Relaxed surfaces of LaMn2Si2 (I4/mmm)

Miller indices refer to the conventional cell with roughly a = 4.2 Å, c = 10.7 Å. A slab's termination, or an adsorbate's site, needn't be the most stable one. Unless it was free, the lattice is the bulk crystal's, which may come from another functional.

A (105) slab (12 La, 24 Mn and 24 Si atoms), relaxed in r2SCAN:
60
Lattice="4.1968 0 0 0 23.464 0 0 0 26.9074" pbc="T T F"
La 0 0.117 8.02
Si 2.098 2.291 8.044
Si 0 14.282 8.227
Mn 2.098 4.722 8.438
Mn 0 16.659 8.424
Mn 0 3.089 9.207
Mn 2.098 14.892 9.23
Si 0 5.628 9.457
Si 2.098 17.441 9.463
La 2.098 8.011 9.71
La 0 19.746 9.767
Si 2.098 22.151 9.839
Si 0 10.313 9.935
Mn 0 12.795 10.113
Mn 2.098 1.171 10.294
Mn 2.098 11.025 11.054
Mn 0 22.767 11.178
Si 2.098 13.533 11.33
Si 0 1.813 11.444
La 0 15.966 11.531
La 2.098 4.226 11.584
Si 0 6.666 11.707
Si 2.098 18.425 11.738
Mn 0 9.12 12.09
Mn 2.098 20.933 12.077
Mn 2.098 7.258 12.982
Mn 0 19.01 13.005
Si 2.098 9.747 13.261
La 0 12.173 13.363
Si 0 21.502 13.354
La 2.098 0.504 13.544
Si 0 2.93 13.646
Si 2.098 14.64 13.553
Mn 0 5.42 13.925
Mn 2.098 17.132 13.902
Mn 2.098 3.557 14.817
Mn 0 15.209 14.83
Si 2.098 6.011 15.2
Si 0 17.717 15.169
La 0 8.452 15.323
La 2.098 20.176 15.376
Si 2.098 10.865 15.463
Si 0 22.609 15.577
Mn 2.098 13.374 15.728
Mn 0 1.653 15.853
Mn 0 11.506 16.613
Mn 2.098 23.346 16.794
Si 2.098 2.364 16.972
Si 0 13.99 17.068
La 2.098 16.396 17.14
La 0 4.666 17.196
Si 0 18.7 17.444
Si 2.098 7.049 17.45
Mn 2.098 9.589 17.7
Mn 0 21.25 17.677
Mn 0 7.955 18.469
Mn 2.098 19.482 18.482
Si 2.098 21.86 18.68
Si 0 10.387 18.863
La 2.098 12.561 18.887
